Relaxed point defects in Ga27As25N2 (P1)

Each is one defect in a periodic cell, named by the atoms that it adds and removes. Nearby atoms may have rearranged, and its site needn't be the most stable one. Unless it was free, the lattice is the bulk crystal's, which may come from another functional.

One interstitial N atom (As50Ga54N5, charge -2, atomic moments summing to 0.7 μB), loosely relaxed in r2SCAN:
109
Lattice="-3.4308 -11.3459 -0.0003 -13.6533 0.0002 0.0024 1.1922 5.8297 -15.1115" pbc="T T T"
Ga -2.288 -5.526 -14.862
As -13.607 -0.069 -13.88
As -5.634 3.717 -13.895
As -7.952 -3.797 -13.794
As -6.783 -0.088 -13.832
As -12.508 3.659 -13.792
As -14.766 -3.759 -13.72
Ga -10.206 3.013 -13.378
Ga -3.359 3.024 -13.382
Ga -12.484 -4.49 -13.297
Ga -5.684 -4.492 -13.278
Ga -4.501 -0.756 -13.313
Ga -11.338 -0.747 -13.319
As -12.494 -6.612 -12.104
As -5.68 -6.611 -12.055
As -10.187 0.98 -12.034
As -3.35 0.985 -12.046
As -11.374 -2.772 -11.944
As -4.533 -2.786 -11.949
Ga -9.074 -3.473 -11.651
Ga -7.893 0.275 -11.681
Ga -1.046 0.276 -11.703
Ga 0.046 4.023 -11.667
Ga -6.758 4.053 -11.746
Ga -2.222 -3.454 -11.594
As -9.092 -5.572 -10.423
As -2.244 -5.578 -10.412
As -7.915 -1.767 -10.351
As -6.745 2.01 -10.416
As 0.077 1.981 -10.373
As -1.061 -1.748 -10.328
Ga -13.613 -6.279 -9.977
Ga -6.828 -6.266 -9.928
Ga -11.273 1.315 -9.863
Ga -4.461 1.327 -9.888
Ga -5.656 -2.442 -9.775
Ga -12.459 -2.442 -9.731
As -12.532 -4.623 -8.59
As -5.688 -4.601 -8.598
As -10.202 3.091 -8.569
As -4.455 -0.691 -8.53
As -3.404 3.076 -8.539
As -11.296 -0.671 -8.448
Ga -10.207 -5.259 -8.274
Ga -3.382 -5.271 -8.28
Ga -7.892 2.367 -8.291
Ga -1.09 2.365 -8.28
Ga -8.967 -1.449 -8.177
Ga -2.124 -1.444 -8.173
As -9.022 -3.589 -6.973
As -2.235 -3.595 -6.979
As -10.221 -7.288 -6.919
As -3.39 -7.285 -6.929
As -7.927 0.37 -6.925
As -1.135 0.383 -6.934
Ga -13.732 -4.691 -6.366
Ga -6.838 -4.546 -6.417
Ga -5.541 -0.062 -6.397
Ga -7.887 -7.981 -6.283
Ga -14.665 -7.91 -6.31
Ga -12.351 0.125 -6.327
As -12.602 -2.678 -5.776
N -11.246 1.682 -5.458
N -6.877 -6.344 -5.366
As -5.748 -2.436 -5.413
N -4.569 1.456 -5.364
N -13.712 -6.403 -5.339
Ga -11.757 -6.851 -5.005
Ga -4.933 -6.861 -5.014
Ga -10.401 -3.156 -4.989
Ga -2.663 0.817 -5.015
Ga -9.487 0.865 -5.041
Ga -3.481 -3.127 -4.925
N -12.397 -0.462 -4.526
As -11.44 -8.959 -3.804
As -4.616 -8.983 -3.823
As -10.272 -5.276 -3.808
As -3.451 -5.277 -3.807
As -9.324 -1.3 -3.797
As -2.343 -1.301 -3.799
Ga -12.404 1.367 -3.756
Ga -9.025 -9.669 -3.638
Ga -14.671 -5.996 -3.591
Ga -7.874 -5.977 -3.64
Ga -13.549 -1.725 -3.585
Ga -6.989 -2.036 -3.372
As -14.833 -8.065 -2.279
As -13.67 -4.064 -2.341
As -7.944 -7.976 -2.22
As -6.885 -4.202 -2.212
As -5.727 -0.319 -2.171
As -12.621 -0.288 -1.813
Ga -12.55 -8.652 -1.657
Ga -5.665 -8.675 -1.656
Ga -4.573 -4.859 -1.687
Ga -11.43 -4.846 -1.704
Ga -3.445 -1.051 -1.658
Ga -10.362 -1.039 -1.599
As -11.437 -6.903 -0.371
As -4.587 -6.917 -0.356
As -10.269 -3.156 -0.388
As -3.432 -3.138 -0.402
As -12.568 -10.687 -0.324
As -5.761 -10.693 -0.286
Ga -15.921 -7.635 -0.097
Ga -9.126 -7.606 -0.07
Ga -14.761 -3.85 -0.135
Ga -10.26 -11.335 -0.012
Ga -7.98 -3.875 -0.044

One interstitial As atom (As51Ga54N4, charge +1), loosely relaxed in r2SCAN:
109
Lattice="-3.4308 -11.3459 -0.0003 -13.6533 0.0002 0.0024 1.1922 5.8297 -15.1115" pbc="T T T"
Ga -9.076 -5.515 -15.097
Ga 0.006 1.927 -15.052
Ga 1.171 5.815 -15.102
As -12.478 3.705 -13.859
As -5.644 3.716 -13.877
As -14.761 -3.824 -13.818
As -7.921 -3.819 -13.8
As -13.618 -0.121 -13.77
As -6.764 -0.076 -13.834
Ga -10.193 3.051 -13.383
Ga -12.493 -4.492 -13.289
Ga -5.656 -4.531 -13.284
Ga -4.497 -0.768 -13.308
Ga -11.323 -0.75 -13.281
Ga -3.383 3.016 -13.346
As -12.492 -6.596 -12.073
As -10.151 1.01 -12.074
As -5.667 -6.633 -12.048
As -4.51 -2.816 -11.982
As -3.352 0.969 -12.034
As -11.367 -2.79 -11.937
Ga -9.065 -3.499 -11.665
Ga -2.212 -3.514 -11.68
Ga -7.864 0.288 -11.689
Ga 0.072 4.04 -11.708
Ga -6.763 4.056 -11.735
Ga -1.073 0.247 -11.641
As -9.072 -5.585 -10.417
As -2.239 -5.587 -10.413
As -7.882 -1.787 -10.415
As -6.733 2.02 -10.408
As 0.105 1.977 -10.395
As -1.084 -1.812 -10.35
Ga -13.615 -6.25 -9.951
Ga -6.811 -6.307 -9.919
Ga -4.46 1.312 -9.893
Ga -11.229 1.394 -9.94
Ga -5.664 -2.512 -9.837
Ga -12.482 -2.464 -9.748
As -12.502 -4.607 -8.565
As -5.687 -4.636 -8.592
As -11.127 -0.675 -8.649
As -4.571 -0.724 -8.576
As -3.37 3.029 -8.513
As -10.175 3.109 -8.541
Ga -10.177 -5.254 -8.278
Ga -3.385 -5.327 -8.286
Ga -2.326 -1.607 -8.299
Ga -7.858 2.401 -8.292
Ga -1.019 2.361 -8.279
Ga -8.831 -1.442 -8.226
As -1.517 0.289 -7.052
As -2.288 -3.629 -6.96
As -9.021 -3.548 -6.994
As -10.204 -7.26 -6.905
As -3.351 -7.324 -6.887
As -7.898 0.403 -6.93
Ga -11.742 0.394 -6.6
Ga -13.755 -4.6 -6.448
Ga -6.843 -4.546 -6.421
Ga -5.545 -0.056 -6.391
Ga -7.884 -7.978 -6.272
Ga -14.59 -7.832 -6.277
N -6.884 -6.331 -5.364
As -5.748 -2.43 -5.435
As -13.562 -0.451 -5.441
N -13.683 -6.286 -5.33
As -12.684 -2.726 -5.292
N -4.623 1.465 -5.332
N -11.093 1.733 -5.319
Ga -4.951 -6.852 -5.019
Ga -11.733 -6.759 -5.008
Ga -10.273 -3.043 -4.975
Ga -2.775 0.768 -4.967
Ga -3.524 -3.164 -4.9
Ga -9.267 0.938 -4.942
As -4.642 -8.991 -3.858
As -3.471 -5.301 -3.787
As -10.285 -5.182 -3.801
As -9.193 -1.244 -3.772
Ga -15.809 -9.682 -3.696
As -11.377 -8.829 -3.738
As -2.403 -1.392 -3.703
Ga -9.026 -9.635 -3.6
Ga -14.709 -5.977 -3.604
Ga -7.871 -5.937 -3.641
Ga -6.884 -2.04 -3.358
Ga -13.758 -2.184 -3.141
As -14.794 -7.984 -2.216
As -7.938 -7.936 -2.227
As -6.872 -4.188 -2.203
As -13.722 -4.317 -2.059
As -12.544 -0.318 -2.138
As -5.742 -0.285 -2.144
Ga -5.671 -8.665 -1.662
Ga -4.576 -4.871 -1.661
Ga -12.523 -8.63 -1.607
Ga -11.378 -4.872 -1.637
Ga -3.511 -1.067 -1.591
Ga -10.291 -1.037 -1.619
As -4.587 -6.925 -0.354
As -3.461 -3.159 -0.356
As -10.262 -3.126 -0.389
As -12.571 -10.676 -0.312
As -5.761 -10.698 -0.327
As -11.392 -6.917 -0.313
Ga -15.94 -7.616 -0.047
Ga -9.085 -7.618 -0.043
Ga -7.973 -3.862 -0.039

One interstitial As atom (As51Ga54N4, charge +3), loosely relaxed in r2SCAN:
109
Lattice="-3.4308 -11.3459 -0.0003 -13.6533 0.0002 0.0024 1.1922 5.8297 -15.1115" pbc="T T T"
Ga -5.633 5.818 -15.106
As -12.457 3.708 -13.884
As -5.636 3.71 -13.886
As -14.756 -3.814 -13.82
As -7.901 -3.822 -13.831
As -13.602 -0.091 -13.843
As -6.782 -0.076 -13.842
Ga -11.311 -0.718 -13.365
Ga -3.367 3.03 -13.374
Ga -12.505 -4.55 -13.347
Ga -5.637 -4.514 -13.313
Ga -4.512 -0.746 -13.328
Ga -10.192 3.031 -13.338
As -5.671 -6.609 -12.066
As -11.276 -2.829 -12.13
As -3.364 0.985 -12.054
As -12.471 -6.599 -12.045
As -4.527 -2.787 -11.984
As -10.173 0.972 -12.034
Ga 0.055 4.048 -11.763
Ga -8.989 -3.517 -11.681
Ga -2.239 -3.504 -11.699
Ga -7.872 0.278 -11.695
Ga -1.064 0.32 -11.721
Ga -6.735 4.063 -11.74
As -2.232 -5.587 -10.461
As -9.035 -5.588 -10.407
As -7.906 -1.777 -10.386
As -1.085 -1.769 -10.401
As -6.761 2.027 -10.423
As 0.085 2.014 -10.424
Ga -12.371 -2.418 -10.055
Ga -13.654 -6.291 -9.938
Ga -6.75 -6.3 -9.9
Ga -11.293 1.368 -9.907
Ga -4.48 1.38 -9.932
Ga -5.662 -2.491 -9.823
As -12.484 -4.574 -8.56
As -5.62 -4.608 -8.57
As -4.637 -0.625 -8.565
As -11.262 -0.7 -8.528
As -3.363 3.027 -8.51
As -10.189 3.064 -8.512
Ga -2.376 -1.306 -8.355
Ga -10.12 -5.274 -8.257
Ga -3.313 -5.328 -8.332
Ga -7.862 2.367 -8.289
Ga -1.024 2.374 -8.312
Ga -8.903 -1.455 -8.206
As -13.579 -2.264 -7.566
As -8.964 -3.58 -7.005
As -2.175 -3.567 -6.958
As -10.209 -7.294 -6.904
As -3.362 -7.302 -6.897
As -1.096 0.33 -6.915
As -7.957 0.377 -6.914
Ga -6.795 -4.559 -6.411
Ga -14.689 -8.019 -6.265
Ga -7.866 -7.979 -6.277
Ga -13.688 -4.799 -6.31
Ga -5.574 -0.039 -6.349
Ga -12.262 0.064 -6.325
N -6.87 -6.337 -5.367
As -5.715 -2.431 -5.444
N -4.552 1.452 -5.353
N -13.702 -6.47 -5.281
As -12.502 -2.433 -5.349
N -11.328 1.491 -5.303
Ga -11.727 -6.904 -4.978
Ga -4.941 -6.834 -5.022
Ga -10.179 -3.187 -4.973
Ga -9.437 0.795 -4.972
Ga -2.669 0.811 -4.977
Ga -3.483 -3.108 -4.873
As -11.442 -8.986 -3.777
As -4.629 -8.951 -3.833
As -10.278 -5.285 -3.808
As -3.456 -5.273 -3.814
As -9.183 -1.347 -3.768
As -2.393 -1.297 -3.741
Ga -15.854 -9.663 -3.603
Ga -9.012 -9.675 -3.62
Ga -14.723 -6.007 -3.578
Ga -7.856 -5.974 -3.637
Ga -6.853 -2.065 -3.352
Ga -13.786 -2.037 -3.287
As -14.788 -7.986 -2.188
As -7.958 -7.965 -2.228
As -13.701 -4.217 -2.205
As -6.873 -4.211 -2.209
As -12.527 -0.316 -2.154
As -5.719 -0.306 -2.149
Ga -5.695 -8.658 -1.654
Ga -4.574 -4.861 -1.674
Ga -11.385 -4.845 -1.682
Ga -12.514 -8.659 -1.623
Ga -10.278 -1.086 -1.629
Ga -3.483 -1.054 -1.593
As -11.399 -6.902 -0.384
As -4.594 -6.917 -0.365
As -10.271 -3.148 -0.363
As -3.441 -3.149 -0.383
As -12.563 -10.715 -0.348
As -5.729 -10.695 -0.338
Ga -9.101 -7.609 -0.057
Ga -15.952 -7.612 -0.047
Ga -14.803 -3.864 -0.037
Ga -7.973 -3.864 -0.046
Ga -0.003 -0.014 -0.003

One interstitial As atom (As51Ga54N4, charge -1), loosely relaxed in r2SCAN:
109
Lattice="-3.4308 -11.3459 -0.0003 -13.6533 0.0002 0.0024 1.1922 5.8297 -15.1115" pbc="T T T"
Ga -6.773 1.994 -15.103
Ga -5.626 5.817 -15.076
Ga -7.9 -1.707 -15.035
As -12.458 3.715 -13.879
As -14.741 -3.822 -13.826
As -7.914 -3.807 -13.805
As -13.621 -0.068 -13.812
As -5.64 3.728 -13.821
As -6.79 -0.007 -13.727
Ga -5.644 -4.542 -13.378
Ga -3.367 3.018 -13.368
Ga -12.475 -4.514 -13.277
Ga -11.34 -0.73 -13.276
Ga -4.521 -0.741 -13.303
Ga -10.188 3.036 -13.341
As -5.658 -6.606 -12.103
As -4.505 -2.848 -12.079
As -12.489 -6.609 -12.035
As -11.34 -2.79 -11.972
As -10.193 1.006 -12.004
As -3.38 0.999 -12.025
Ga -9.029 -3.475 -11.667
Ga -2.205 -3.509 -11.693
Ga -1.088 0.302 -11.679
Ga 0.069 4.05 -11.735
Ga -6.75 4.065 -11.676
Ga -7.898 0.309 -11.597
As -2.224 -5.589 -10.432
As -9.054 -5.545 -10.409
As -7.876 -1.783 -10.365
As -1.071 -1.774 -10.425
As 0.07 2.017 -10.397
As -6.754 2.033 -10.335
Ga -6.776 -6.283 -9.967
Ga -13.616 -6.288 -9.897
Ga -5.608 -2.537 -9.943
Ga -11.299 1.354 -9.859
Ga -12.479 -2.415 -9.827
Ga -4.477 1.344 -9.85
As -4.411 -0.824 -8.743
As -5.657 -4.61 -8.623
As -12.56 -4.53 -8.623
As -11.24 -0.703 -8.58
As -10.164 3.046 -8.498
As -3.371 3.108 -8.543
Ga -3.345 -5.276 -8.292
Ga -10.258 -5.138 -8.33
Ga -2.09 -1.477 -8.255
Ga -1.062 2.377 -8.262
Ga -8.934 -1.403 -8.21
Ga -7.814 2.375 -8.172
As -10.275 -7.09 -6.969
As -2.199 -3.584 -6.989
As -9.023 -3.532 -7.004
As -0.949 0.302 -7.024
As -3.372 -7.282 -6.908
As -7.83 0.301 -6.896
Ga -5.436 -0.622 -6.59
Ga -7.825 -7.474 -6.374
Ga -13.666 -4.525 -6.416
Ga -6.81 -4.444 -6.439
Ga -12.268 -0.083 -6.443
Ga -14.683 -7.983 -6.282
N -4.124 0.448 -5.738
As -5.24 1.885 -5.501
N -13.712 -6.313 -5.357
As -12.514 -2.451 -5.432
N -11.35 1.436 -5.364
N -6.796 -6.112 -5.337
As -5.7 -2.625 -5.331
Ga -2.389 0.449 -5.076
Ga -11.765 -6.783 -5.017
Ga -4.927 -6.826 -5.022
Ga -9.426 0.806 -4.999
Ga -3.408 -3.222 -4.907
Ga -10.263 -3.131 -4.947
As -4.715 -9.017 -3.891
As -3.43 -5.331 -3.765
As -10.259 -5.245 -3.777
Ga -15.895 -9.68 -3.676
As -11.654 -8.851 -3.69
As -2.222 -1.515 -3.686
As -9.184 -1.314 -3.748
Ga -14.681 -5.992 -3.618
Ga -7.846 -5.896 -3.613
Ga -13.583 -2.161 -3.302
Ga -6.88 -2.008 -3.319
Ga -9.305 -9.457 -3.241
As -14.906 -7.966 -2.187
As -13.64 -4.284 -2.158
As -6.861 -4.157 -2.154
As -12.517 -0.315 -2.166
As -7.978 -7.826 -2.062
As -5.711 -0.274 -2.107
Ga -5.719 -8.661 -1.687
Ga -4.565 -4.863 -1.662
Ga -3.437 -1.06 -1.661
Ga -11.344 -4.89 -1.622
Ga -10.267 -1.04 -1.608
Ga -12.67 -8.603 -1.548
As -5.714 -10.703 -0.383
As -4.639 -6.917 -0.355
As -10.259 -3.129 -0.355
As -3.441 -3.138 -0.386
As -12.556 -10.683 -0.299
As -11.416 -6.923 -0.294
Ga -2.345 -7.585 -0.022
Ga -14.796 -3.868 -0.035
Ga -13.635 -0.012 -0.021

One interstitial As atom (As51Ga54N4, charge -3), loosely relaxed in r2SCAN:
109
Lattice="-3.4308 -11.3459 -0.0003 -13.6533 0.0002 0.0024 1.1922 5.8297 -15.1115" pbc="T T T"
As -14.771 -3.808 -13.871
As -7.834 -3.82 -13.852
As -12.472 3.71 -13.902
As -5.634 3.748 -13.897
As -13.645 -0.07 -13.777
As -6.781 -0.043 -13.811
Ga -12.497 -4.475 -13.377
Ga -10.198 3.036 -13.385
Ga -3.357 3.044 -13.396
Ga -5.556 -4.49 -13.314
Ga -11.343 -0.728 -13.331
Ga -4.498 -0.727 -13.322
As -5.648 -6.595 -12.084
As -12.54 -6.543 -12.124
As -11.233 -2.831 -12.105
As -4.481 -2.749 -11.953
As -10.216 1.005 -12.048
As -3.404 1.028 -12.046
Ga -6.809 4.168 -11.796
Ga -8.965 -3.496 -11.739
Ga -2.18 -3.521 -11.686
Ga -7.921 0.311 -11.681
Ga 0.068 4.013 -11.741
Ga -1.129 0.223 -11.557
As -14.384 -1.972 -10.499
As -6.915 2.167 -10.484
As -9.042 -5.552 -10.444
As -2.239 -5.607 -10.443
As -7.956 -1.757 -10.395
As 0.062 1.989 -10.388
Ga -4.659 1.531 -9.95
Ga -13.611 -6.277 -9.941
Ga -6.762 -6.225 -9.927
Ga -12.152 -2.543 -9.87
Ga -11.303 1.301 -9.861
Ga -5.693 -2.409 -9.784
As -2.917 -0.308 -8.964
As -12.444 -4.644 -8.607
As -5.667 -4.547 -8.578
As -11.316 -0.701 -8.498
As -5.209 -0.383 -8.496
As -10.243 3.078 -8.534
As -3.418 3.123 -8.537
Ga -10.136 -5.285 -8.272
Ga -3.389 -5.336 -8.316
Ga -7.923 2.376 -8.267
Ga -1.1 2.352 -8.275
Ga -1.467 -1.974 -8.176
Ga -8.986 -1.416 -8.19
As -8.979 -3.573 -7.007
As -1.22 0.276 -7.01
As -10.182 -7.304 -6.923
As -3.379 -7.323 -6.911
As -2.157 -3.812 -6.893
As -7.981 0.387 -6.89
Ga -13.572 -4.659 -6.346
Ga -6.776 -4.592 -6.294
Ga -14.651 -7.957 -6.242
Ga -7.83 -7.95 -6.221
Ga -12.397 0.048 -6.23
Ga -5.552 0.036 -6.065
As -12.6 -2.512 -5.53
As -5.748 -2.455 -5.546
N -13.647 -6.411 -5.317
N -6.87 -6.398 -5.319
N -11.284 1.602 -5.288
N -4.471 1.608 -5.268
Ga -11.7 -6.867 -5.011
Ga -4.92 -6.839 -5.03
Ga -10.321 -3.134 -5.015
Ga -3.513 -3.121 -4.955
Ga -2.647 0.798 -5.038
Ga -9.45 0.864 -5.007
As -4.587 -8.97 -3.856
As -11.397 -8.947 -3.788
As -10.254 -5.254 -3.819
As -3.431 -5.272 -3.819
As -9.182 -1.322 -3.824
As -2.335 -1.333 -3.804
Ga -15.821 -9.634 -3.629
Ga -8.972 -9.606 -3.582
Ga -14.669 -5.982 -3.629
Ga -7.856 -5.961 -3.629
Ga -13.672 -2.091 -3.423
Ga -6.847 -2.046 -3.446
As -14.771 -7.949 -2.185
As -7.939 -7.919 -2.168
As -13.682 -4.214 -2.199
As -6.863 -4.176 -2.221
As -12.511 -0.323 -2.211
As -5.695 -0.298 -2.189
Ga -12.49 -8.631 -1.656
Ga -5.659 -8.64 -1.69
Ga -11.367 -4.855 -1.7
Ga -4.563 -4.851 -1.709
Ga -10.253 -1.061 -1.685
Ga -3.441 -1.05 -1.676
As -12.538 -10.693 -0.376
As -5.705 -10.686 -0.379
As -11.396 -6.89 -0.356
As -4.59 -6.888 -0.374
As -10.255 -3.13 -0.399
As -3.435 -3.13 -0.413
Ga -15.936 -7.571 -0.051
Ga -7.954 -3.845 -0.055
Ga -13.629 -0.027 -0.064
Ga -9.083 -7.582 -0.024
Ga -14.803 -3.888 -0.043
Ga -6.784 0.009 -0.039

One interstitial As atom (As51Ga54N4, charge +2, atomic moments summing to 0.6 μB), loosely relaxed in r2SCAN:
109
Lattice="-3.4308 -11.3459 -0.0003 -13.6533 0.0002 0.0024 1.1922 5.8297 -15.1115" pbc="T T T"
As -13.602 -0.076 -13.859
As -12.461 3.711 -13.885
As -5.642 3.719 -13.891
As -14.763 -3.818 -13.821
As -7.913 -3.816 -13.832
As -6.788 -0.074 -13.847
Ga -11.316 -0.714 -13.37
Ga -3.374 3.041 -13.38
Ga -12.506 -4.54 -13.335
Ga -5.649 -4.511 -13.318
Ga -4.518 -0.74 -13.33
Ga -10.191 3.042 -13.338
As -5.67 -6.604 -12.068
As -11.295 -2.808 -12.121
As -3.373 1 -12.068
As -12.478 -6.588 -12.028
As -4.547 -2.785 -11.991
As -10.178 0.979 -12.046
Ga 0.06 4.047 -11.752
Ga -9.012 -3.506 -11.683
Ga -2.255 -3.492 -11.713
Ga -7.879 0.281 -11.698
Ga -1.074 0.33 -11.747
Ga -6.74 4.07 -11.739
As -2.239 -5.571 -10.459
As -1.104 -1.748 -10.464
As -9.049 -5.575 -10.403
As -7.902 -1.776 -10.392
As -6.765 2.03 -10.427
As 0.081 2.009 -10.424
Ga -12.403 -2.408 -10.038
Ga -13.659 -6.267 -9.909
Ga -6.759 -6.287 -9.906
Ga -11.288 1.358 -9.907
Ga -4.482 1.386 -9.936
Ga -5.658 -2.479 -9.816
As -5.607 -4.607 -8.573
As -4.607 -0.622 -8.574
As -12.494 -4.541 -8.542
As -11.26 -0.688 -8.532
As -3.369 3.042 -8.521
As -10.206 3.066 -8.512
Ga -2.336 -1.316 -8.372
Ga -3.288 -5.318 -8.309
Ga -7.877 2.375 -8.295
Ga -1.033 2.371 -8.306
Ga -10.136 -5.248 -8.248
Ga -8.915 -1.439 -8.222
As -13.601 -2.318 -7.581
As -8.961 -3.562 -7.002
As -2.138 -3.552 -6.955
As -10.216 -7.29 -6.908
As -3.355 -7.31 -6.901
As -1.096 0.343 -6.916
As -7.954 0.382 -6.921
Ga -6.793 -4.554 -6.42
Ga -5.568 -0.041 -6.368
Ga -7.869 -7.977 -6.286
Ga -12.254 0.017 -6.292
Ga -14.689 -8.058 -6.246
Ga -13.598 -4.806 -6.131
N -6.868 -6.336 -5.373
As -12.48 -2.381 -5.354
As -5.701 -2.433 -5.447
N -4.549 1.45 -5.362
N -11.326 1.472 -5.292
N -13.71 -6.581 -5.236
Ga -11.727 -6.942 -4.964
Ga -4.932 -6.834 -5.031
Ga -10.193 -3.193 -4.968
Ga -9.435 0.784 -4.971
Ga -2.658 0.811 -4.999
Ga -3.462 -3.107 -4.884
As -11.424 -9.015 -3.768
As -4.627 -8.951 -3.833
As -10.282 -5.298 -3.808
As -3.447 -5.275 -3.813
As -9.176 -1.357 -3.767
As -2.38 -1.295 -3.745
Ga -15.853 -9.676 -3.601
Ga -8.999 -9.688 -3.625
Ga -14.726 -6.053 -3.563
Ga -7.857 -5.974 -3.644
Ga -6.846 -2.067 -3.358
Ga -13.77 -2.05 -3.303
As -14.797 -8.012 -2.163
As -7.954 -7.968 -2.235
As -13.708 -4.229 -2.217
As -6.873 -4.211 -2.21
As -12.532 -0.326 -2.15
As -5.712 -0.312 -2.148
Ga -5.69 -8.655 -1.658
Ga -4.571 -4.859 -1.68
Ga -11.39 -4.847 -1.686
Ga -12.512 -8.666 -1.625
Ga -10.278 -1.083 -1.633
Ga -3.475 -1.054 -1.603
As -11.402 -6.904 -0.388
As -4.595 -6.913 -0.365
As -10.276 -3.145 -0.367
As -3.441 -3.144 -0.388
As -12.569 -10.715 -0.341
As -5.733 -10.692 -0.34
Ga -9.102 -7.609 -0.066
Ga -14.8 -3.859 -0.052
Ga -15.955 -7.614 -0.037
Ga -7.978 -3.86 -0.049
Ga -6.83 -0.006 -0.001
Ga -0.006 -0.013 -0.005

One interstitial As atom (As51Ga54N4, charge -2, atomic moments summing to 0.6 μB), loosely relaxed in r2SCAN:
109
Lattice="-3.4308 -11.3459 -0.0003 -13.6533 0.0002 0.0024 1.1922 5.8297 -15.1115" pbc="T T T"
As -14.771 -3.805 -13.864
As -7.83 -3.816 -13.853
As -12.473 3.711 -13.899
As -5.633 3.747 -13.901
As -13.646 -0.07 -13.777
As -6.782 -0.05 -13.825
Ga -12.501 -4.475 -13.371
Ga -10.2 3.037 -13.383
Ga -3.358 3.044 -13.39
Ga -5.557 -4.487 -13.297
Ga -11.345 -0.729 -13.329
Ga -4.502 -0.727 -13.318
As -5.647 -6.597 -12.075
As -12.54 -6.544 -12.122
As -11.229 -2.832 -12.106
As -10.212 1.003 -12.05
As -3.394 1.022 -12.043
As -4.465 -2.749 -11.939
Ga -6.81 4.167 -11.801
Ga -8.966 -3.496 -11.742
Ga -2.164 -3.525 -11.673
Ga -7.92 0.305 -11.693
Ga 0.072 4.011 -11.736
Ga -1.117 0.223 -11.554
As -14.366 -1.973 -10.498
As -6.918 2.162 -10.491
As -9.042 -5.553 -10.447
As -2.23 -5.613 -10.438
As -7.947 -1.759 -10.402
As 0.073 1.987 -10.38
Ga -4.661 1.546 -9.971
Ga -13.602 -6.278 -9.938
Ga -6.77 -6.238 -9.925
Ga -12.133 -2.548 -9.867
Ga -11.287 1.3 -9.862
Ga -5.698 -2.432 -9.796
As -2.876 -0.282 -8.95
As -12.443 -4.643 -8.599
As -5.657 -4.564 -8.583
As -11.293 -0.703 -8.495
As -5.176 -0.394 -8.548
As -10.24 3.079 -8.527
As -3.413 3.112 -8.534
Ga -10.137 -5.287 -8.279
Ga -3.372 -5.337 -8.311
Ga -7.92 2.388 -8.275
Ga -1.089 2.351 -8.27
Ga -1.452 -1.973 -8.176
Ga -8.97 -1.426 -8.201
As -8.997 -3.571 -6.999
As -1.207 0.279 -6.997
As -10.183 -7.301 -6.919
As -3.374 -7.316 -6.909
As -2.155 -3.805 -6.894
As -8.001 0.399 -6.891
Ga -6.806 -4.554 -6.367
Ga -13.574 -4.656 -6.34
Ga -14.65 -7.954 -6.237
Ga -7.841 -7.96 -6.236
Ga -12.382 0.047 -6.231
Ga -5.621 0.023 -6.176
As -12.604 -2.507 -5.529
As -5.723 -2.435 -5.498
N -13.649 -6.408 -5.313
N -6.866 -6.351 -5.347
N -4.519 1.532 -5.303
N -11.285 1.603 -5.285
Ga -11.706 -6.864 -5.006
Ga -4.921 -6.829 -5.034
Ga -10.332 -3.131 -4.999
Ga -2.66 0.787 -5.039
Ga -9.457 0.87 -4.987
Ga -3.486 -3.125 -4.94
As -4.612 -8.963 -3.857
As -11.403 -8.947 -3.785
As -10.259 -5.253 -3.817
As -3.439 -5.273 -3.803
As -9.184 -1.32 -3.823
As -2.337 -1.328 -3.788
Ga -15.833 -9.634 -3.633
Ga -8.987 -9.624 -3.591
Ga -14.67 -5.981 -3.625
Ga -7.857 -5.949 -3.641
Ga -13.668 -2.084 -3.419
Ga -6.859 -2.05 -3.414
As -14.783 -7.951 -2.19
As -7.934 -7.925 -2.198
As -13.687 -4.209 -2.201
As -6.864 -4.183 -2.212
As -12.513 -0.316 -2.207
As -5.695 -0.302 -2.183
Ga -5.663 -8.645 -1.68
Ga -11.375 -4.854 -1.697
Ga -4.565 -4.85 -1.688
Ga -10.255 -1.055 -1.68
Ga -3.441 -1.046 -1.659
Ga -12.502 -8.631 -1.65
As -12.54 -10.691 -0.369
As -5.703 -10.686 -0.359
As -11.402 -6.89 -0.357
As -4.592 -6.895 -0.366
As -10.263 -3.126 -0.399
As -3.432 -3.128 -0.404
Ga -7.965 -3.843 -0.052
Ga -13.627 -0.025 -0.056
Ga -15.938 -7.572 -0.049
Ga -9.089 -7.585 -0.046
Ga -14.8 -3.887 -0.04
Ga -6.788 0.014 -0.033
